Orthorhombic Fr2AsP2 from first principles

The starting structure is a guess, made by putting other elements into another crystal's structure, with its cell estimated from like compounds, by learned potentials and a fit to DFT's volumes.

The geometry is from HSE06 (our DFT code, 480 eV cutoff) under symmetry constraints. Single-point runs followed with SCAN (VASP). Values from r2SCAN (our DFT code) and the machine-learned potential PET-MAD-S 1.6 follow a separate relaxation.

Computing times, on virtual CPUs of a shared Intel Xeon server
Method | k-points | One run
HSE06 (our DFT code) | 4×4×4 | 2.3 min on 6 CPUs
HSE06 (VASP) | 2×2×2 | not given
r2SCAN (our DFT code) | 4×4×4 | 2.3 min on 2 CPUs
SCAN (VASP) | 4×4×4 | not given
MN15-L (VASP) | 4×4×4 | not given
MN12-SX (VASP) | 2×2×2 | not given
PET-MAD-S 1.6 | n/a | 1.3 s on 1 CPU
One run is the wall time to compute the 10-atom cell from scratch, at fixed geometry with those k-points, plus any analysis of its bands, orbitals and charges, which differs between methods. Semilocal runs correct the energies, forces and stresses of HSE06 (VASP) for a coarse k-mesh, and a single run's time leaves them out.

The formation energy's elemental references include orthorhombic P.

Method | Band gap (eV) | Formation energy (eV/atom) | Volume per atom (Å³) | Harmonic-mean hole mass (m_e)
HSE06 | 1.20 | −0.439 | 39.84 | n/a
r2SCAN | 0.88 | −0.540 | 39.48 | 0.79
PET-MAD-S 1.6 | n/a | −0.519 | 39.33 | n/a
SCAN | 0.93 | n/a | n/a | n/a

In HSE06 the gap is nearly direct; the valence edge is mainly P p; the conduction edge is mainly P p and As p. MN15-L typically makes a semiconductor's gap 0.5 eV too narrow. MN15-L in the program VASP disagrees on the band gap, giving 0.42 eV. PBEsol in our DFT code disagrees on the band gap, giving 0.54 eV.

At 0 K, PBEsol in our DFT code finds it unstable, with imaginary vibration at the zone centre (down to 50i cm⁻¹).

The crystal is orthorhombic, Fmmm (No. 69), with a = 9.863 Å, b = 10.392 Å, c = 15.549 Å. Its sites are P 16n (0.302, 0, 0.0689); As 8i (0, 0, 0.3559); Fr 8f (1/4, 1/4, 1/4), 8h (0, 0.2164, 0).